Relaxed surfaces of Ge3Se4 (P212121)

Miller indices refer to the conventional cell with roughly a = 12.8 Å, b = 9.6 Å, c = 6.1 Å. A slab's termination, or an adsorbate's site, needn't be the most stable one. Unless it was free, the lattice is the bulk crystal's, which may come from another functional.

A (100) slab (12 Ge and 16 Se atoms), relaxed in r2SCAN+rVV10:
28
Lattice="6.145 0 0 0 9.5556 0 0 0 26.4339" pbc="T T F"
Se 3.222 5.536 7.015
Ge 4.917 7.421 7.018
Se 3.131 8.883 8.134
Ge 2.29 6.728 8.795
Se 6.052 1.194 9.138
Se 6.102 6.875 9.296
Ge 4.855 4.563 9.608
Ge 4.383 9.369 10.426
Se 3.13 2.117 10.745
Se 3.173 5.96 10.83
Ge 0.797 1.936 11.163
Se 6.047 4.061 11.902
Se 5.996 0.657 12.884
Ge 4.282 2.542 13.074
Ge 1.21 7.014 13.36
Se 2.924 8.899 13.55
Se 2.975 5.495 14.532
Ge 3.87 7.62 15.271
Se 0.101 3.595 15.604
Se 0.058 7.438 15.689
Ge 1.311 0.186 16.008
Ge 1.782 4.992 16.826
Se 3.03 2.681 17.138
Se 2.979 8.361 17.296
Ge 5.362 2.828 17.638
Se 0.058 0.673 18.3
Ge 1.844 2.135 19.416
Se 0.15 4.02 19.419

A (310) slab (36 Ge and 48 Se atoms), relaxed in r2SCAN+rVV10 with the first 42 atoms held:
84
Lattice="6.145 0 0 0 31.389 0 0 0 27.4368" pbc="T T F"
Ge 1.237 10.239 10.842
Se 6.082 20.559 11.02
Se 2.972 1.117 11.086
Se 0.153 27.887 11.182
Se 2.997 8.384 11.267
Se 0.101 6.187 11.447
Se 5.992 13.366 11.706
Se 2.92 11.9 11.839
Se 3.174 19.079 12.097
Se 6.07 16.882 12.277
Se 3.225 28.768 12.362
Se 3.009 4.707 12.524
Se 6.044 24.15 12.459
Ge 4.31 15.027 12.702
Se 0.075 2.451 12.841
Ge 3.882 9.999 12.824
Ge 4.908 30.619 12.932
Ge 5.335 4.689 13.002
Ge 4.373 22.344 13.052
Ge 1.772 6.952 13.187
Se 0.063 9.656 13.157
Ge 4.844 27.041 14.25
Se 3.136 24.337 14.28
Ge 1.301 11.649 14.385
Ge 2.263 29.304 14.435
Ge 1.835 3.374 14.505
Se 3.148 0.153 14.596
Ge 0.81 23.994 14.612
Ge 1.237 18.966 14.735
Se 6.082 29.286 14.912
Se 2.972 9.844 14.978
Se 0.153 5.225 15.075
Se 2.997 17.111 15.16
Se 0.101 14.914 15.34
Se 5.992 22.093 15.598
Se 2.92 20.627 15.731
Se 3.174 27.806 15.99
Se 6.07 25.609 16.169
Se 3.225 6.106 16.254
Se 6.044 1.487 16.351
Se 3.009 13.434 16.417
Ge 4.31 23.754 16.594
Ge 1.233 1.302 7.005
Se 3.033 30.931 7.385
Se 0.073 28.79 7.574
Se 2.911 3.039 7.801
Se 3.207 20.074 8.459
Se 6.126 15.26 8.598
Se 2.997 27.198 8.607
Ge 3.856 1.204 8.904
Se 0.087 25.067 8.969
Ge 4.91 22.006 9.125
Ge 5.325 27.264 9.113
Se 0.044 0.855 9.315
Ge 1.787 29.443 9.27
Ge 4.548 13.512 9.516
Ge 4.808 18.401 10.308
Se 3.205 15.58 10.397
Ge 1.267 2.855 10.489
Ge 2.278 20.598 10.527
Ge 1.796 26.008 10.588
Ge 0.866 15.307 10.734
Se 3.123 22.84 10.745
Se 0.05 11.153 16.692
Ge 3.939 18.686 16.702
Ge 4.868 7.985 16.849
Ge 5.35 13.395 16.91
Ge 4.339 31.138 16.948
Se 0.132 18.413 17.04
Ge 1.736 15.592 17.129
Ge 1.475 20.481 17.921
Se 3.117 1.75 18.122
Ge 4.86 4.55 18.166
Ge 2.253 6.729 18.324
Ge 1.838 11.987 18.312
Ge 0.784 1.4 18.532
Se 3.16 8.926 18.468
Se 6.07 6.795 18.829
Se 3.053 18.733 18.839
Se 0.135 13.919 18.977
Se 5.983 30.954 19.636
Se 3.145 5.203 19.863
Se 6.105 3.062 20.052
Ge 4.306 1.302 20.432

A (210) slab (24 Ge and 32 Se atoms), relaxed in r2SCAN+rVV10 with the first 18 atoms held:
56
Lattice="6.145 0 0 0 22.9939 0 0 0 24.5881" pbc="T T F"
Se 3.148 0.496 10.308
Se 0.063 10.106 10.498
Ge 1.835 3.687 10.763
Se 6.07 17.377 10.854
Ge 4.31 15.477 10.959
Se 3.174 19.573 11.049
Se 0.153 5.414 11.638
Ge 1.301 11.863 12.046
Se 6.044 1.514 12.263
Se 2.972 9.982 12.325
Ge 4.373 22.628 12.542
Se 3.225 6.083 12.95
Se 0.101 14.918 13.539
Ge 1.237 19.014 13.629
Se 2.997 17.114 13.734
Ge 4.908 7.81 13.825
Se 3.136 1.391 14.09
Se 0.075 11.001 14.28
Se 6.084 16.541 6.915
Ge 4.444 14.681 7.441
Se 3.233 21.15 7.611
Se 0.067 6.968 8.275
Ge 1.224 10.914 8.319
Se 3.03 9.151 8.401
Ge 4.925 22.927 8.574
Se 3.156 16.478 8.823
Se 0.123 3.045 8.982
Se 3.002 5.191 8.983
Ge 0.817 16.114 9.013
Ge 4.844 19.211 9.199
Ge 5.333 5.156 9.485
Se 2.889 12.51 9.497
Se 5.906 14.025 9.494
Ge 2.3 21.325 9.737
Ge 1.766 7.217 10.086
Ge 3.862 10.46 10.203
Se 6.115 21.243 10.237
Ge 0.79 1.037 14.385
Se 3.043 13.248 14.351
Ge 4.838 4.28 14.502
Ge 5.372 13.166 14.851
Ge 2.261 6.341 15.103
Se 2.834 20.466 15.094
Se 5.962 21.98 15.091
Ge 1.771 15.28 15.389
Se 6.074 6.306 15.605
Se 3.196 8.452 15.606
Ge 3.89 18.377 15.575
Se 0.083 18.013 15.765
Ge 1.853 11.564 16.014
Se 6.103 2.346 16.187
Ge 4.297 0.583 16.269
Se 3.139 4.529 16.313
Se 0.16 13.341 16.977
Ge 1.371 19.81 17.147
Se 3.012 17.95 17.673

A (110) slab (24 Ge and 32 Se atoms), relaxed in r2SCAN+rVV10 with the first 32 atoms held:
56
Lattice="6.145 0 0 0 15.9622 0 0 0 30.9915" pbc="T T F"
Ge 1.301 5.548 11.264
Ge 4.31 9.318 11.442
Ge 4.908 1.135 11.593
Se 6.07 11.145 11.976
Ge 2.263 15.217 12.264
Se 6.082 14.968 12.672
Se 3.174 13.15 12.89
Se 0.075 3.992 13.084
Se 3.148 1.129 13.496
Se 0.101 7.933 13.689
Se 3.009 6.115 13.908
Ge 5.335 5.866 14.316
Se 2.997 9.939 14.604
Ge 1.835 3.986 14.987
Ge 1.237 11.765 15.138
Ge 4.373 15.535 15.316
Ge 1.772 7.752 15.582
Se 6.044 1.438 15.679
Se 0.153 5.324 16.387
Ge 3.882 10.589 16.751
Se 2.92 12.729 16.817
Se 0.063 10.128 16.874
Se 3.136 0.714 17.36
Se 5.992 14.074 17.417
Ge 0.81 0.252 17.483
Se 3.225 5.518 17.847
Se 2.972 9.403 18.555
Ge 4.844 3.089 18.653
Ge 1.301 11.269 18.918
Ge 4.31 15.038 19.096
Ge 4.908 6.855 19.247
Se 6.07 0.903 19.63
Se 3.098 4.165 7.064
Ge 1.361 5.889 7.484
Ge 4.46 9.72 7.869
Se 6.087 11.659 7.976
Ge 3.95 4.855 9.123
Se 0.136 4.366 9.234
Se 2.948 7.016 9.184
Se 5.926 8.436 9.587
Ge 0.825 10.571 9.82
Se 3.164 10.978 9.752
Se 3.196 15.769 10.188
Se 3.066 3.784 11.024
Ge 4.821 13.385 11.005
Ge 2.257 4.987 19.922
Se 6.081 4.777 20.354
Se 3.175 2.917 20.517
Se 0.168 9.435 20.703
Se 3.275 6.776 21.237
Se 3.107 11.129 21.729
Se 0.149 13.272 21.687
Ge 5.452 11.152 22.161
Ge 1.961 8.896 22.411
Ge 1.784 12.615 23.485
Se 0.233 10.745 24.262
